Relaxed point defects in HgCd3S4 (P-43m)

Each is one defect in a periodic cell, named by the atoms that it adds and removes. Nearby atoms may have rearranged, and its site needn't be the most stable one. Unless it was free, the lattice is the bulk crystal's, which may come from another functional.

Sn in place of one S atom (Cd18Hg6S23Sn, charge +4), relaxed in r2SCAN+rVV10:
48
Lattice="-5.8607 -5.8607 5.8607 -5.8607 5.8607 5.8607 -5.8607 0 -11.7214" pbc="T T T"
S -7.362 -1.471 -10.187
S -7.48 1.386 -7.329
Cd -8.373 -2.532 -6.417
Hg -5.672 0.25 -6.105
Cd -8.927 2.892 -5.86
S -10.275 1.399 -4.427
S -4.403 1.398 -4.355
S -7.416 -1.62 -4.269
Sn -9.167 -3.311 -3.324
Cd -11.684 2.884 -3.053
Cd -2.914 -0.005 -2.895
Cd -8.774 0.159 -2.918
Cd -5.835 2.863 -2.932
Cd -12.296 -2.533 -2.551
S -7.476 -4.295 -1.613
S -10.149 -1.622 -1.585
S -13.155 1.385 -1.598
S -7.322 1.501 -1.457
S -4.344 -1.456 -1.44
S -10.34 4.256 -1.404
Hg -5.879 -0.043 -0.035
Cd -8.781 2.851 0.058
Cd -8.781 -2.943 0.214
Hg -11.936 0.24 0.224
S -13.164 -1.596 1.379
S -4.482 1.526 1.391
S -7.308 -1.454 1.488
S -10.184 1.372 1.495
S -7.395 4.39 1.469
Cd -3.083 0.048 2.775
Cd -5.881 -2.94 2.917
Cd -5.889 2.922 2.906
Cd -8.702 -0.031 2.996
Cd -11.485 2.901 2.958
Cd -14.257 -0.596 3.341
S -10.266 -1.48 4.311
S -4.437 -1.433 4.323
S -7.344 -4.344 4.384
S -7.322 1.504 4.393
Hg -6.2 5.531 5.543
Cd -8.854 -2.951 5.823
Hg -5.907 -0.013 5.821
Cd -8.769 2.917 5.857
Hg -11.512 -0.271 6.061
S -7.441 -1.423 7.258
S -10.326 1.539 7.257
Cd -8.922 0.067 8.683
S -10.226 -1.462 10.2

Sn in place of one S atom (Cd18Hg6S23Sn, charge -1, atomic moments summing to 0.6 μB), loosely relaxed in r2SCAN+rVV10:
48
Lattice="-5.8607 -5.8607 5.8607 -5.8607 5.8607 5.8607 -5.8607 0 -11.7214" pbc="T T T"
S -7.317 1.51 -7.415
Cd -8.665 -2.602 -5.995
Hg -5.756 0.086 -6.008
Cd -8.814 2.889 -5.908
Hg -11.582 -5.812 -5.667
S -7.21 -1.323 -4.39
S -10.245 1.447 -4.392
Sn -10.081 -4.217 -4.241
Cd -2.905 -0.047 -2.951
Cd -11.748 2.901 -2.967
Cd -5.938 -2.941 -2.914
Cd -11.843 -2.624 -2.943
Cd -8.804 -0.017 -2.92
Cd -5.779 2.809 -2.911
S -4.394 -1.504 -1.509
S -7.325 1.441 -1.462
S -10.231 4.269 -1.464
S -10.275 -1.356 -1.374
S -13.223 1.502 -1.442
Cd -8.786 -2.926 -0.061
Hg -5.841 -0.058 -0.011
Cd -8.795 2.849 0.029
Hg -11.814 0.058 0.113
S -10.171 -4.417 1.434
S -4.376 1.468 1.402
S -13.104 -1.666 1.455
S -7.361 -1.473 1.458
S -10.272 1.481 1.543
S -7.336 4.321 1.462
Cd -2.867 0.03 2.817
Cd -14.516 -0.19 2.942
Cd -8.819 -0.043 2.936
Cd -5.865 2.85 2.893
Cd -5.938 -2.938 2.962
S -4.425 -1.36 4.27
S -7.36 -4.447 4.361
S -10.264 -1.504 4.39
S -7.367 1.446 4.357
S -4.447 4.286 4.358
S -13.147 1.419 4.451
Cd -8.746 -2.955 5.811
Cd -8.841 2.871 5.826
Hg -11.687 -0.032 5.923
Hg -5.878 -0.01 5.867
S -7.523 -1.307 7.302
S -7.396 4.28 7.296
S -10.294 1.51 7.375
Cd -8.93 0.055 8.91

Sn in place of one S atom (Cd18Hg6S23Sn, charge +1, atomic moments summing to 0.6 μB), relaxed in r2SCAN+rVV10:
48
Lattice="-5.8607 -5.8607 5.8607 -5.8607 5.8607 5.8607 -5.8607 0 -11.7214" pbc="T T T"
S -7.571 1.35 -7.242
S -10.504 4.627 -7.043
Cd -8.508 -2.616 -6.231
Hg -5.697 0.195 -5.961
Cd -9 2.994 -5.924
Hg -11.827 -5.118 -5.137
S -7.099 -1.413 -4.506
S -10.248 1.423 -4.371
Sn -9.587 -3.963 -3.958
Cd -12.399 -3.044 -3.06
Cd -8.758 -0.138 -3.081
Cd -11.693 2.991 -3.05
Cd -2.865 -0.059 -2.91
Cd -5.832 2.769 -2.934
S -10.136 -2.162 -2.174
S -13.138 1.435 -1.617
S -7.401 1.354 -1.545
S -10.239 4.33 -1.465
S -4.388 -1.429 -1.442
Cd -8.724 -3.006 -0.147
Cd -8.739 2.865 -0.029
Hg -5.847 0.049 0.055
Hg -12.035 0.297 0.28
S -13.124 -1.644 1.379
S -7.41 -1.483 1.378
S -10.105 -4.37 1.458
S -1.485 -1.405 1.456
S -10.191 1.437 1.468
S -4.452 1.569 1.527
S -7.321 4.324 1.468
Cd -6.016 -2.967 2.896
Cd -3.096 -0.085 2.861
Cd -11.627 2.959 2.93
Cd -8.788 -0.079 2.956
Cd -5.839 3.044 3.096
Cd -14.268 -0.346 3.211
S -10.351 -1.493 4.33
S -7.345 -4.437 4.439
S -4.551 -1.485 4.37
S -12.943 1.404 4.447
S -7.371 1.464 4.369
Cd -8.9 -2.967 5.743
Cd -8.758 2.967 5.844
Hg -5.929 0.033 5.913
Hg -11.553 -0.054 6.069
S -7.615 -1.354 7.256
S -10.205 1.575 7.402
Cd -9.019 -0.05 8.933

Sn in place of one S atom (Cd18Hg6S23Sn, charge +3, atomic moments summing to 0.5 μB), relaxed in r2SCAN+rVV10:
48
Lattice="-5.8607 -5.8607 5.8607 -5.8607 5.8607 5.8607 -5.8607 0 -11.7214" pbc="T T T"
S -7.367 -1.47 -10.209
S -7.379 1.473 -7.417
Cd -8.455 -2.66 -6.503
Hg -5.768 0.21 -6.047
Cd -8.797 2.923 -5.899
S -10.197 1.441 -4.471
S -4.415 1.409 -4.368
S -7.566 -1.558 -4.324
Sn -9.155 -3.602 -3.736
Cd -11.658 2.881 -3.094
Cd -5.798 -2.804 -2.9
Cd -2.949 0.004 -2.892
Cd -5.867 2.847 -2.93
Cd -11.795 -2.731 -2.779
Cd -8.881 0.1 -2.827
S -7.673 -4.225 -1.724
S -13.061 1.373 -1.613
S -16.055 -1.458 -1.522
S -4.399 -1.416 -1.409
S -7.356 1.501 -1.439
S -10.321 -1.312 -1.309
S -10.388 4.22 -1.339
Hg -5.934 -0.007 0.043
Cd -8.913 -2.859 0.102
Cd -8.803 2.82 0.117
Hg -11.762 0.168 0.213
S -13.173 -1.542 1.448
S -4.45 1.528 1.412
S -7.371 -1.485 1.491
S -7.391 4.395 1.494
S -10.248 1.497 1.651
Cd -3.028 0.069 2.825
Cd -5.875 -2.93 2.888
Cd -5.868 2.92 2.931
Cd -8.726 -0.001 2.998
Cd -14.314 -0.645 3.407
S -10.254 -1.506 4.319
S -4.461 -1.4 4.31
S -7.324 -4.358 4.368
S -7.31 1.502 4.413
Hg -6.172 5.518 5.533
Cd -8.807 -2.956 5.831
Cd -8.804 2.926 5.832
Hg -5.918 -0.001 5.905
Hg -11.46 -0.317 6.104
S -7.359 -1.511 7.305
S -10.275 1.501 7.296
Cd -8.797 0.024 8.706

Ge in place of one S atom (Cd18GeHg6S23, charge -2), loosely relaxed in r2SCAN+rVV10:
48
Lattice="-5.8607 -5.8607 5.8607 -5.8607 5.8607 5.8607 -5.8607 0 -11.7214" pbc="T T T"
S -7.413 1.504 -7.314
Hg -5.825 0.048 -5.977
Cd -8.82 -2.869 -5.908
Cd -8.854 2.957 -5.853
Hg -11.71 -0.081 -5.843
Hg -11.447 -5.679 -5.632
S -7.278 -1.37 -4.426
S -10.268 1.457 -4.385
Ge -10.105 -4.18 -4.225
Cd -11.752 2.958 -2.988
Cd -11.787 -2.875 -2.934
Cd -5.972 -2.913 -2.936
Cd -8.821 -0.04 -2.939
Cd -2.923 -0.019 -2.947
Cd -5.836 2.85 -2.933
Cd -14.734 0.031 -2.842
S -4.399 -1.508 -1.508
S -7.347 1.442 -1.469
S -13.177 1.505 -1.511
S -10.298 -1.385 -1.397
S -10.241 4.284 -1.439
Cd -8.807 -2.913 -0.06
Hg -5.844 -0.045 -0.014
Cd -8.815 2.853 0.037
Hg -11.823 0.044 0.058
S -10.208 -4.397 1.439
S -4.391 1.482 1.414
S -13.171 -1.563 1.507
S -7.366 -1.465 1.465
S -10.291 1.477 1.549
S -7.347 4.336 1.467
Cd -2.872 0.031 2.838
Cd -14.697 -0.048 2.909
Cd -8.825 -0.026 2.946
Cd -5.88 2.865 2.919
Cd -5.928 -2.927 2.976
S -4.394 -1.386 4.27
S -7.359 -4.439 4.368
S -10.272 -1.507 4.392
S -13.175 1.439 4.437
S -7.361 1.436 4.39
S -4.458 4.327 4.352
Cd -8.74 -2.944 5.825
Hg -11.706 -0.004 5.895
Cd -8.822 2.895 5.858
S -7.454 -1.388 7.346
S -7.368 4.355 7.26
S -10.289 1.501 7.376

Ge in place of one S atom (Cd18GeHg6S23), relaxed in r2SCAN+rVV10:
48
Lattice="-5.8607 -5.8607 5.8607 -5.8607 5.8607 5.8607 -5.8607 0 -11.7214" pbc="T T T"
S -7.546 1.391 -7.248
S -10.483 4.622 -7.044
Cd -8.761 -2.751 -6.03
Hg -5.694 0.154 -5.98
Cd -8.973 3.002 -5.887
Hg -11.725 -5.088 -5.186
S -7.089 -1.426 -4.548
S -10.267 1.427 -4.361
Ge -9.657 -3.989 -3.978
Cd -12.314 -3.098 -3.122
Cd -8.748 -0.173 -3.138
Cd -11.72 2.989 -3.004
Cd -5.799 -2.885 -2.93
Cd -2.894 -0.038 -2.94
Cd -5.86 2.8 -2.936
S -10.055 -2.26 -2.289
S -7.403 1.326 -1.562
S -13.191 1.482 -1.572
S -4.373 -1.433 -1.441
S -10.225 4.268 -1.421
Cd -8.711 -3.045 -0.204
Cd -8.715 2.831 -0.013
Hg -5.853 0.038 0.051
Hg -12.111 0.325 0.319
S -10.127 -4.337 1.439
S -7.433 -1.493 1.356
S -1.444 -1.397 1.433
S -13.187 -1.596 1.46
S -10.206 1.428 1.481
S -4.452 1.561 1.532
S -7.317 4.323 1.479
Cd -6.018 -2.956 2.884
Cd -3.028 -0.071 2.854
Cd -8.799 -0.086 2.955
Cd -14.548 -0.149 3.106
Cd -5.839 3.039 3.107
S -10.332 -1.515 4.348
S -4.539 -1.448 4.301
S -7.341 -4.444 4.422
S -12.927 1.366 4.424
S -7.386 1.465 4.375
Cd -8.879 -2.983 5.761
Hg -5.899 0.014 5.877
Cd -8.756 2.969 5.879
Hg -11.571 -0.04 6.046
S -7.583 -1.368 7.257
S -10.2 1.553 7.42
Cd -8.968 -0.058 8.943

Ge in place of one S atom (Cd18GeHg6S23, charge +2), loosely relaxed in r2SCAN+rVV10:
48
Lattice="-5.8607 -5.8607 5.8607 -5.8607 5.8607 5.8607 -5.8607 0 -11.7214" pbc="T T T"
S -7.417 1.482 -7.35
S -10.145 -1.585 -7.21
Hg -5.625 0.33 -5.982
Cd -8.906 2.878 -5.842
Cd -8.508 -2.822 -5.702
S -7.014 -1.172 -4.477
S -10.301 1.395 -4.377
S -13.243 4.306 -4.281
Ge -9.081 -3.846 -3.33
Cd -8.733 -0.055 -3.057
Cd -5.61 -2.676 -3.034
Cd -2.898 0.135 -3.011
Cd -5.928 2.892 -2.975
Cd -11.844 2.688 -2.913
Cd -12.269 -2.542 -2.743
S -9.948 -2.075 -2.013
S -7.238 -4.221 -1.807
S -4.193 -1.364 -1.458
S -13.354 1.316 -1.451
S -7.338 1.388 -1.527
S -10.569 4.025 -1.207
Hg -5.781 0.022 -0.069
Cd -8.46 -2.903 0
Cd -8.733 2.792 -0.026
Hg -12.179 0.257 0.507
S -10.101 -4.161 1.412
S -7.416 4.411 1.403
S -7.225 -1.378 1.507
S -10.23 1.4 1.474
S -4.392 1.472 1.505
S -13.454 -1.53 1.623
Cd -5.935 2.932 2.847
Cd -5.8 -2.865 2.965
Cd -15.387 -0.405 3.007
Cd -8.795 -0.046 2.953
Cd -3.02 -0.044 2.962
S -10.276 -1.544 4.311
S -7.306 -4.308 4.403
S -7.36 1.487 4.352
S -4.45 4.354 4.37
Hg -6.285 5.509 5.594
Hg -5.813 0.018 5.705
Hg -11.748 -0.148 5.75
Cd -8.858 -2.949 5.872
Cd -8.816 2.862 5.875
S -7.488 -1.297 7.202
S -10.444 1.494 7.209
Cd -9.039 0.057 8.708

Ge in place of one S atom (Cd18GeHg6S23, charge +4), relaxed in r2SCAN+rVV10:
48
Lattice="-5.8607 -5.8607 5.8607 -5.8607 5.8607 5.8607 -5.8607 0 -11.7214" pbc="T T T"
S -7.366 -1.471 -10.191
S -7.472 1.394 -7.341
Cd -8.433 -2.586 -6.338
Hg -5.653 0.271 -6.132
Cd -8.926 2.894 -5.877
S -10.287 1.415 -4.436
S -4.423 1.4 -4.345
S -7.474 -1.681 -4.204
Ge -9.066 -3.225 -3.228
Cd -11.699 2.887 -3.046
Cd -2.922 -0.002 -2.894
Cd -8.783 0.181 -2.933
Cd -5.855 2.878 -2.925
Cd -12.223 -2.582 -2.61
S -7.526 -4.239 -1.667
S -10.081 -1.69 -1.653
S -13.163 1.391 -1.587
S -7.324 1.495 -1.457
S -4.341 -1.458 -1.435
S -10.338 4.268 -1.417
Hg -5.881 -0.047 -0.033
Cd -8.773 2.871 0.039
Cd -8.784 -2.952 0.233
Hg -11.959 0.262 0.25
S -13.175 -1.591 1.375
S -4.477 1.513 1.397
S -7.307 -1.458 1.492
S -10.168 1.376 1.477
S -7.397 4.395 1.473
Cd -3.081 0.034 2.789
Cd -5.878 -2.943 2.918
Cd -5.889 2.915 2.903
Cd -8.7 -0.027 2.995
Cd -11.464 2.897 2.954
Cd -14.308 -0.525 3.284
S -10.266 -1.476 4.31
S -4.437 -1.445 4.333
S -7.345 -4.347 4.381
S -7.322 1.504 4.394
Hg -6.205 5.527 5.542
Cd -8.858 -2.96 5.821
Hg -5.911 -0.021 5.819
Cd -8.77 2.912 5.86
Hg -11.494 -0.287 6.081
S -7.435 -1.438 7.257
S -10.318 1.531 7.267
Cd -8.903 0.054 8.687
S -10.234 -1.461 10.194

Ge in place of one S atom (Cd18GeHg6S23, charge +1, atomic moments summing to 0.6 μB), relaxed in r2SCAN+rVV10:
48
Lattice="-5.8607 -5.8607 5.8607 -5.8607 5.8607 5.8607 -5.8607 0 -11.7214" pbc="T T T"
S -7.573 1.357 -7.243
S -10.505 4.635 -7.035
Cd -8.58 -2.692 -6.118
Hg -5.704 0.174 -5.972
Cd -9.011 2.987 -5.918
Hg -11.709 -5.109 -5.111
S -7.096 -1.435 -4.511
S -10.272 1.421 -4.358
Ge -9.632 -3.949 -3.955
Cd -12.377 -3.064 -3.072
Cd -8.75 -0.143 -3.112
Cd -11.722 2.995 -3.03
Cd -2.865 -0.023 -2.9
Cd -5.863 2.793 -2.935
S -10.069 -2.294 -2.302
S -13.169 1.446 -1.59
S -7.415 1.347 -1.547
S -10.224 4.366 -1.509
S -4.379 -1.41 -1.432
Cd -8.711 -3.043 -0.155
Cd -8.737 2.902 -0.053
Hg -5.859 0.053 0.065
Hg -12.035 0.326 0.303
S -13.152 -1.615 1.377
S -7.42 -1.498 1.374
S -10.132 -4.359 1.455
S -1.46 -1.367 1.45
S -10.173 1.459 1.461
S -7.329 4.346 1.472
S -4.462 1.559 1.552
Cd -6.022 -2.975 2.907
Cd -3.096 -0.103 2.881
Cd -11.611 2.972 2.94
Cd -8.789 -0.079 2.954
Cd -14.338 -0.222 3.116
Cd -5.854 3.057 3.102
S -10.334 -1.512 4.334
S -4.545 -1.511 4.395
S -12.931 1.397 4.423
S -7.38 1.469 4.376
S -7.313 -4.451 4.479
Cd -8.898 -2.993 5.762
Hg -5.938 0.023 5.905
Cd -8.748 2.988 5.86
Hg -11.547 -0.062 6.051
S -7.612 -1.368 7.264
S -10.209 1.575 7.396
Cd -9.019 -0.052 8.929

Ge in place of one S atom (Cd18GeHg6S23, charge +3, atomic moments summing to 0.5 μB), relaxed in r2SCAN+rVV10:
48
Lattice="-5.8607 -5.8607 5.8607 -5.8607 5.8607 5.8607 -5.8607 0 -11.7214" pbc="T T T"
S -10.262 -1.535 -7.261
S -7.462 1.414 -7.348
Hg -5.701 0.269 -5.967
Cd -8.961 2.837 -5.881
Cd -8.608 -2.734 -5.841
S -7.089 -1.289 -4.465
S -10.321 1.423 -4.349
Ge -9.229 -3.682 -3.289
Cd -8.706 0.025 -3.057
Cd -2.959 0.06 -2.933
Cd -11.783 2.856 -2.925
Cd -5.871 2.882 -2.947
Cd -12.317 -2.589 -2.691
S -7.42 -4.309 -1.851
S -10.013 -1.942 -1.944
S -4.326 -1.434 -1.45
S -13.315 1.444 -1.479
S -7.349 1.45 -1.514
S -10.394 4.249 -1.361
Cd -8.594 -2.972 0.03
Hg -5.855 0.012 -0.049
Cd -8.768 2.856 -0.024
Hg -12.036 0.317 0.306
S -10.156 -4.277 1.449
S -13.213 -1.603 1.357
S -1.554 -1.527 1.549
S -7.291 -1.441 1.46
S -10.187 1.405 1.463
S -4.449 1.48 1.475
S -7.435 4.394 1.464
Cd -11.52 3.061 2.828
Cd -8.754 -0.053 2.949
Cd -3.08 -0.042 2.906
Cd -5.931 2.917 2.896
Cd -5.894 -2.896 2.964
Cd -14.634 -0.523 3.072
S -10.277 -1.5 4.322
S -7.358 -4.342 4.409
S -7.37 1.481 4.372
S -4.428 4.385 4.363
Hg -6.266 5.507 5.584
Hg -5.866 0.032 5.787
Cd -8.877 -2.961 5.866
Cd -8.825 2.88 5.852
Hg -11.544 -0.285 6.044
S -7.493 -1.343 7.233
S -10.388 1.529 7.279
Cd -8.961 0.077 8.741

Ge in place of one S atom (Cd36GeHg12S47, charge -1, atomic moments summing to 0.6 μB), relaxed in r2SCAN+rVV10:
96
Lattice="5.8607 11.7214 5.8607 5.8607 5.8607 -11.7214 -5.8607 11.7214 -5.8607" pbc="T T T"
Hg 0.172 17.723 -17.247
Cd -0.013 14.698 -14.671
S 1.513 16.112 -13.229
S 4.434 19.038 -13.143
Hg 0.033 17.644 -11.855
Cd 2.914 20.514 -11.768
Cd 2.933 14.673 -11.734
Hg 5.904 17.614 -11.667
Hg 5.852 23.483 -11.715
S 4.235 10.379 -10.305
S 1.436 13.257 -10.267
S -1.438 16.161 -10.317
S 1.468 19.074 -10.264
S 4.363 21.977 -10.274
S 4.389 16.113 -10.246
S 7.366 19.084 -10.213
Cd 5.803 9.009 -8.907
Cd 2.968 5.868 -8.816
Cd 0.005 8.808 -8.799
Cd 8.765 11.705 -8.78
Cd 2.844 11.812 -8.765
Cd 5.842 14.639 -8.804
Cd -0.03 14.706 -8.814
Cd 2.933 17.607 -8.818
Cd 5.844 20.542 -8.812
Cd 2.938 23.457 -8.799
S 4.404 7.42 -7.412
S 1.478 16.131 -7.356
S 7.305 16.097 -7.356
S 7.321 21.985 -7.357
S 4.385 24.935 -7.351
S 1.45 10.281 -7.33
S 7.29 10.317 -7.277
S -1.495 13.248 -7.342
S 4.359 13.226 -7.32
S 10.257 18.994 -7.321
S 4.384 19.072 -7.35
S 1.474 21.988 -7.341
Cd 2.935 2.951 -5.871
Cd 2.937 8.819 -5.899
Hg -0.055 11.761 -5.852
Cd 8.751 14.626 -5.89
Cd -2.832 14.865 -5.887
Hg 5.88 17.609 -5.869
Hg 0.08 17.683 -5.891
Cd 8.802 20.486 -5.924
Cd 2.96 20.559 -5.873
Hg 5.859 23.457 -5.88
Hg 5.826 11.781 -5.802
Cd 2.908 14.69 -5.849
S 1.513 7.339 -4.425
S -1.385 10.14 -4.424
S 4.355 10.263 -4.371
S 1.461 13.221 -4.381
S 4.386 16.128 -4.394
S 10.182 16.055 -4.417
S -1.363 16.224 -4.358
S 1.523 19.103 -4.382
S 7.341 19.075 -4.392
S 4.388 22.007 -4.376
S 7.316 13.22 -4.349
Ge -4.219 13.37 -4.234
Cd 2.97 5.881 -2.983
Cd 5.871 8.821 -2.952
Cd -2.803 11.674 -3.011
Cd -2.941 5.886 -2.942
Cd 0.069 8.75 -2.914
Cd 2.908 11.749 -2.918
Cd -0.012 14.656 -2.895
Cd 5.852 14.695 -2.907
Cd 2.931 17.59 -2.925
Cd -0.011 20.515 -2.936
Cd 2.886 23.433 -2.887
S 1.474 4.445 -1.536
S -1.478 7.356 -1.488
S 4.397 7.357 -1.497
S 1.483 10.255 -1.455
S 4.376 13.217 -1.471
S 1.477 16.13 -1.462
S 7.342 16.143 -1.476
S -1.492 19.054 -1.493
S 4.388 19.069 -1.489
S 1.407 21.973 -1.474
Hg -0.005 5.862 -0.015
Cd 2.935 8.785 -0.004
Hg 5.866 11.75 0.015
Cd 2.933 14.682 0.012
Hg 5.838 17.596 0
Cd 2.896 20.546 -0.049
S 1.474 7.331 1.47
S 4.383 10.244 1.454
S 7.347 13.219 1.474
S 4.394 16.118 1.492
S 1.472 19.083 1.467
Cd 2.944 11.712 2.945
Cd 5.831 14.616 2.969
